Relaxed structures: Im-3m W(110) on Fm-3m CaF2(111)

11 cells of W(110) on 6 of CaF2(111), with [1-1-2] along [10-1]; the film is strained by +2.5% and −3.9% in the plane and +0.7% along its normal. The learned potential PET-MAD placed the film on the substrate, for up to three pairs of terminations. DFT then relaxed up to 6 Å on each side of the interface, with the rest of the substrate held and the rest of the film rigid, and the same atoms of each slab alone.

The interface (Ca36F72W66), relaxed in r2SCAN+rVV10:
174
Lattice="-7.6747 0 0 1.9187 -9.9698 0 0 0 44.8" pbc="T T F"
F -5.752 -9.968 6.988
F -1.914 -9.968 6.988
F -3.833 -6.644 6.988
F 0.004 -6.644 6.988
F -5.752 -3.321 6.988
F -1.914 -3.321 6.988
Ca -3.835 -8.864 7.797
Ca 0.002 -8.864 7.797
Ca -5.754 -5.54 7.797
Ca -1.917 -5.54 7.797
Ca -3.835 -2.217 7.797
Ca 0.002 -2.217 7.797
F -5.752 -7.754 8.587
F -1.914 -7.754 8.587
F -3.833 -4.431 8.587
F 0.004 -4.431 8.587
F -5.752 -1.108 8.587
F -1.914 -1.108 8.587
F -3.837 -8.863 10.13
F 0 -8.863 10.13
F -5.756 -5.539 10.13
F -1.918 -5.539 10.13
F -3.837 -2.216 10.13
F 0 -2.216 10.13
Ca -5.76 -7.755 10.914
Ca -1.922 -7.755 10.914
Ca -3.841 -4.432 10.914
Ca -0.004 -4.432 10.914
Ca -5.76 -1.108 10.914
Ca -1.922 -1.108 10.914
F -3.837 -6.648 11.702
F 0 -6.648 11.702
F -5.756 -3.325 11.702
F -1.919 -3.325 11.702
F -3.837 -0.002 11.702
F 0 -0.002 11.702
F -5.756 -7.754 13.273
F -1.919 -7.754 13.273
F -3.837 -4.431 13.273
F 0 -4.431 13.273
F -5.756 -1.108 13.273
F -1.919 -1.108 13.273
Ca -3.837 -6.646 14.056
Ca 0 -6.646 14.056
Ca -5.756 -3.323 14.056
Ca -1.919 -3.323 14.056
Ca -3.837 0 14.056
Ca 0 0 14.056
F -3.837 -8.862 14.84
F 0 -8.862 14.84
F -5.756 -5.539 14.84
F -1.919 -5.539 14.84
F -3.837 -2.216 14.84
F 0 -2.216 14.84
F -3.837 -6.646 16.406
F 0 -6.646 16.406
F -5.756 -3.323 16.406
F -1.919 -3.323 16.406
F -3.837 0 16.406
F 0 0 16.406
Ca -3.837 -8.862 17.19
Ca 0 -8.862 17.19
Ca -5.756 -5.539 17.19
Ca -1.919 -5.539 17.19
Ca -3.837 -2.216 17.19
Ca 0 -2.216 17.19
F -5.756 -7.754 17.973
F -1.919 -7.754 17.973
F -3.837 -4.431 17.973
F 0 -4.431 17.973
F -5.756 -1.108 17.973
F -1.919 -1.108 17.973
F 0.01 -8.856 19.53
F -3.847 -8.848 19.54
F -5.768 -5.539 19.536
F -1.91 -5.543 19.527
F -3.838 -2.214 19.528
F -0.001 -2.218 19.549
Ca -5.742 -7.74 20.333
Ca -1.933 -7.745 20.319
Ca -3.842 -4.433 20.316
Ca -0.003 -4.436 20.311
Ca -5.752 -1.102 20.304
Ca -1.926 -1.108 20.305
F -1.915 -9.948 21.062
F 1.913 -9.947 21.108
F -0.004 -6.69 21.116
F -3.834 -6.585 21.112
F -1.952 -3.366 21.101
F -5.728 -3.324 21.103
F 0.011 -4.452 22.591
F -1.975 -1.186 22.592
F -5.71 -1.098 22.61
F -5.618 -7.665 22.725
F -2.069 -7.746 22.672
F -3.864 -4.428 22.797
Ca -1.903 -9.947 23.398
Ca 0.015 -6.663 23.414
Ca -5.776 -3.26 23.437
Ca -1.903 -3.331 23.442
Ca -0.035 -0.035 23.408
Ca -3.802 -6.612 23.56
F 0.009 -8.848 23.818
F -0.016 -2.232 24.019
F -1.768 -5.586 24.262
F -3.893 -9.138 24.408
F -6.005 -5.341 24.407
F -3.77 -2.047 24.373
W -4.062 -9.552 26.613
W -6.292 -5.061 26.609
W -3.529 -1.456 26.647
W -1.313 -5.954 26.666
W -1.42 -8.679 26.789
W 1.17 -7.796 26.795
W -3.685 -4.164 26.824
W -1.07 -3.236 26.825
W -6.178 -2.319 26.814
W -0.926 -0.521 26.834
W -3.905 -6.858 26.877
W -0.237 -9.599 28.945
W -2.661 -7.782 28.943
W -0.046 -6.85 28.924
W 0.129 -4.155 28.94
W -4.934 -3.245 28.929
W -4.759 -0.522 28.917
W -5.28 -8.688 28.957
W -5.127 -5.957 28.956
W -2.48 -5.053 28.95
W -2.322 -2.331 28.955
W -7.358 -1.411 28.955
W -4.059 -9.587 31.199
W -1.443 -8.679 31.197
W 1.17 -7.771 31.199
W -3.884 -6.866 31.204
W -1.271 -5.962 31.2
W -6.327 -5.051 31.202
W -3.715 -4.148 31.202
W -1.094 -3.242 31.2
W -6.153 -2.333 31.199
W -3.539 -1.428 31.195
W -0.922 -0.522 31.206
W -0.223 -9.585 33.45
W -5.282 -8.678 33.45
W -2.665 -7.772 33.45
W -0.049 -6.866 33.45
W -5.107 -5.959 33.45
W -2.491 -5.053 33.45
W 0.126 -4.147 33.45
W -4.933 -3.24 33.45
W -2.316 -2.334 33.45
W -7.375 -1.428 33.45
W -4.758 -0.521 33.45
W -4.059 -9.585 35.69
W -1.442 -8.679 35.69
W 1.174 -7.773 35.69
W -3.884 -6.866 35.69
W -1.268 -5.96 35.69
W -6.326 -5.054 35.69
W -3.71 -4.147 35.69
W -1.093 -3.241 35.69
W -6.152 -2.335 35.69
W -3.535 -1.428 35.69
W -0.919 -0.522 35.69
W -0.219 -9.587 37.864
W -5.277 -8.68 37.864
W -2.66 -7.774 37.864
W -0.044 -6.868 37.864
W -5.102 -5.961 37.864
W -2.486 -5.055 37.864
W 0.13 -4.149 37.864
W -4.928 -3.242 37.864
W -2.312 -2.336 37.864
W -7.37 -1.43 37.864
W -4.754 -0.523 37.864

The strained slab of Im-3m W(110) alone (W66), relaxed in r2SCAN+rVV10:
66
Lattice="-7.6747 0 0 1.9187 -9.9698 0 0 0 25.6" pbc="T T F"
W -4.084 -9.556 7.246
W -1.468 -8.65 7.246
W 1.149 -7.743 7.246
W -3.91 -6.837 7.246
W -1.293 -5.931 7.246
W -6.351 -5.024 7.246
W -3.735 -4.118 7.246
W -1.119 -3.212 7.246
W -6.177 -2.305 7.246
W -3.561 -1.399 7.246
W -0.944 -0.492 7.246
W -0.247 -9.556 9.419
W -5.306 -8.649 9.419
W -2.689 -7.743 9.419
W -0.073 -6.837 9.419
W -5.131 -5.93 9.42
W -2.515 -5.024 9.419
W 0.102 -4.118 9.419
W -4.957 -3.211 9.42
W -2.34 -2.305 9.419
W -7.399 -1.399 9.419
W -4.782 -0.492 9.42
W -4.085 -9.556 11.682
W -1.469 -8.649 11.682
W 1.148 -7.743 11.682
W -3.911 -6.837 11.682
W -1.295 -5.93 11.682
W -6.353 -5.024 11.682
W -3.736 -4.118 11.682
W -1.12 -3.211 11.682
W -6.178 -2.305 11.682
W -3.562 -1.399 11.682
W -0.946 -0.492 11.682
W -0.249 -9.556 13.929
W -5.307 -8.65 13.929
W -2.691 -7.743 13.929
W -0.074 -6.837 13.929
W -5.132 -5.931 13.929
W -2.516 -5.024 13.929
W 0.1 -4.118 13.929
W -4.958 -3.212 13.929
W -2.342 -2.305 13.929
W -7.4 -1.399 13.929
W -4.784 -0.493 13.929
W -4.084 -9.557 16.169
W -1.467 -8.65 16.169
W 1.149 -7.744 16.169
W -3.909 -6.838 16.169
W -1.293 -5.931 16.169
W -6.351 -5.025 16.169
W -3.735 -4.119 16.169
W -1.119 -3.212 16.169
W -6.177 -2.306 16.169
W -3.56 -1.4 16.169
W -0.944 -0.493 16.169
W -0.244 -9.558 18.343
W -5.302 -8.652 18.343
W -2.686 -7.745 18.343
W -0.069 -6.839 18.343
W -5.128 -5.933 18.343
W -2.511 -5.026 18.343
W 0.105 -4.12 18.343
W -4.953 -3.214 18.343
W -2.337 -2.307 18.343
W -7.395 -1.401 18.343
W -4.779 -0.495 18.343
